Relaxed structures: Fdd2 PtF4(110) on P63/mmc WSe2(0001)

1 cell of PtF4(110) on 4 of WSe2(0001), with [001] along [1-100]; the film is strained by +3.3% and −0.9% in the plane and −0.2% along its normal. The learned potential PET-MAD placed the film on the substrate, for up to three pairs of terminations. DFT then relaxed up to 6 Å on each side of the interface, with the rest of the substrate held and the rest of the film rigid, and the same atoms of each slab alone.

The interface (48 F, 12 Pt, 32 Se and 16 W atoms), relaxed in r2SCAN+rVV10:
108
Lattice="0 5.7146 0 -6.5986 0 0 0 0 60.48" pbc="T T F"
Se -4.942 0.946 7.382
Se -1.643 0.946 7.382
Se -6.592 3.803 7.382
Se -3.293 3.803 7.382
W -6.595 1.898 9.046
W -3.296 1.898 9.046
W -4.945 4.755 9.046
W -1.646 4.755 9.046
Se -4.945 0.945 10.706
Se -1.646 0.945 10.706
Se -6.595 3.803 10.706
Se -3.296 3.803 10.706
Se -3.299 1.905 14.022
Se 0 1.905 14.022
Se -4.949 4.762 14.022
Se -1.65 4.762 14.022
W -4.949 0.952 15.689
W -1.65 0.952 15.689
W -3.299 3.81 15.689
W 0 3.81 15.689
Se -3.299 1.905 17.355
Se 0 1.905 17.355
Se -4.949 4.762 17.355
Se -1.65 4.762 17.355
Se -4.949 0.952 20.564
Se -1.65 0.952 20.564
Se -3.299 3.81 20.564
Se 0 3.81 20.564
W -3.299 1.905 22.23
W 0 1.905 22.23
W -4.949 4.762 22.23
W -1.65 4.762 22.23
Se -4.949 0.952 23.897
Se -1.65 0.952 23.897
Se -3.299 3.81 23.897
Se 0 3.81 23.897
Se -1.627 2.849 27.149
Se -4.923 2.851 27.153
Se -6.572 5.705 27.155
Se -3.279 5.701 27.156
W -6.571 1.9 28.805
W -3.277 1.891 28.809
W -4.927 4.75 28.818
W -1.624 4.755 28.81
Se -4.922 2.842 30.484
Se -1.626 2.848 30.456
Se -6.577 5.713 30.484
Se -3.275 5.702 30.486
F -2.94 1.977 32.707
F -0.255 3.79 32.766
F -4.649 0.619 34.205
F -4.648 3.337 34.255
Pt -3.286 1.882 34.574
Pt -6.597 3.243 34.575
F -1.892 0.618 34.741
F -1.947 3.346 34.888
F -6.319 2.206 36.123
F -6.4 4.813 36.056
F -3.628 1.904 36.544
F -3.585 4.906 36.573
F -1.471 0.537 37.675
F -1.461 3.473 37.735
Pt -3.413 0.464 37.943
Pt -0.117 4.759 37.951
F -5.358 0.527 38.206
F -5.35 3.505 38.236
F -3.253 1.958 39.321
F -3.181 4.907 39.312
F -0.395 2.059 39.871
F -0.442 4.823 39.892
F -4.865 0.604 40.997
F -4.903 3.372 41.011
Pt -3.538 1.888 41.268
Pt -0.25 3.322 41.262
F -2.175 0.607 41.515
F -2.197 3.401 41.511
F -0.007 2.049 42.633
F -0.079 4.815 42.642
F -3.867 1.966 43.213
F -3.821 4.916 43.193
F -1.73 0.514 44.332
F -1.692 3.462 44.319
Pt -3.676 0.464 44.584
Pt -0.365 4.746 44.59
F -5.622 0.544 44.833
F -5.6 3.464 44.836
F -3.505 1.958 45.964
F -3.433 4.907 45.955
F -0.647 2.059 46.515
F -0.694 4.823 46.535
F -5.144 0.565 47.648
F -5.155 3.372 47.72
Pt -3.801 1.851 47.907
Pt -0.508 3.317 47.915
F -2.446 0.571 48.096
F -2.454 3.366 48.156
F -0.354 2.008 49.25
F -0.374 4.753 49.329
F -4.07 1.839 49.841
F -4.141 5.066 49.808
F -1.998 0.471 51.167
F -1.998 3.408 51.16
Pt -0.636 4.691 51.341
Pt -3.945 0.413 51.359
F -5.869 3.414 51.494
F -5.893 0.484 51.56
F -3.8 5.577 53.109
F -0.855 4.721 53.2

The strained slab of Fdd2 PtF4(110) alone (48 F and 12 Pt atoms), relaxed in r2SCAN+rVV10:
60
Lattice="0 5.7146 0 -6.5986 0 0 0 0 33.6" pbc="T T F"
F -3.064 2.098 6.594
F -0.175 2.439 6.905
F -4.69 0.715 8.234
F -4.672 3.492 8.226
Pt -3.325 1.989 8.45
Pt -0.016 3.4 8.477
F -1.938 0.728 8.634
F -1.962 3.476 8.687
F -6.38 2.272 9.934
F -6.445 4.862 9.885
F -3.599 4.966 10.449
F -3.634 1.993 10.452
F -1.48 0.583 11.561
F -1.47 3.504 11.58
Pt -3.423 0.529 11.816
Pt -0.135 4.798 11.828
F -5.373 0.578 12.046
F -5.377 3.53 12.091
F -3.265 2.016 13.189
F -3.193 4.964 13.18
F -0.408 2.116 13.739
F -0.454 4.88 13.76
F -4.878 0.662 14.865
F -4.916 3.429 14.879
Pt -3.551 1.946 15.136
Pt -0.263 3.379 15.13
F -2.188 0.664 15.383
F -2.21 3.459 15.379
F -0.02 2.107 16.501
F -0.092 4.873 16.51
F -3.88 2.023 17.081
F -3.833 4.974 17.061
F -1.743 0.572 18.2
F -1.705 3.519 18.187
Pt -3.689 0.522 18.452
Pt -0.378 4.803 18.458
F -5.635 0.602 18.701
F -5.613 3.522 18.704
F -3.518 2.016 19.832
F -3.446 4.964 19.823
F -0.66 2.116 20.383
F -0.706 4.88 20.403
F -5.156 0.622 21.515
F -5.168 3.429 21.588
Pt -3.814 1.909 21.775
Pt -0.521 3.374 21.783
F -2.459 0.629 21.963
F -2.467 3.424 22.024
F -0.366 2.066 23.118
F -0.387 4.81 23.197
F -4.082 1.897 23.709
F -4.154 5.123 23.676
F -2.011 0.529 25.035
F -2.011 3.466 25.028
Pt -3.958 0.47 25.227
Pt -0.649 4.749 25.209
F -5.905 0.541 25.428
F -5.882 3.471 25.362
F -3.812 5.635 26.977
F -0.868 4.779 27.068
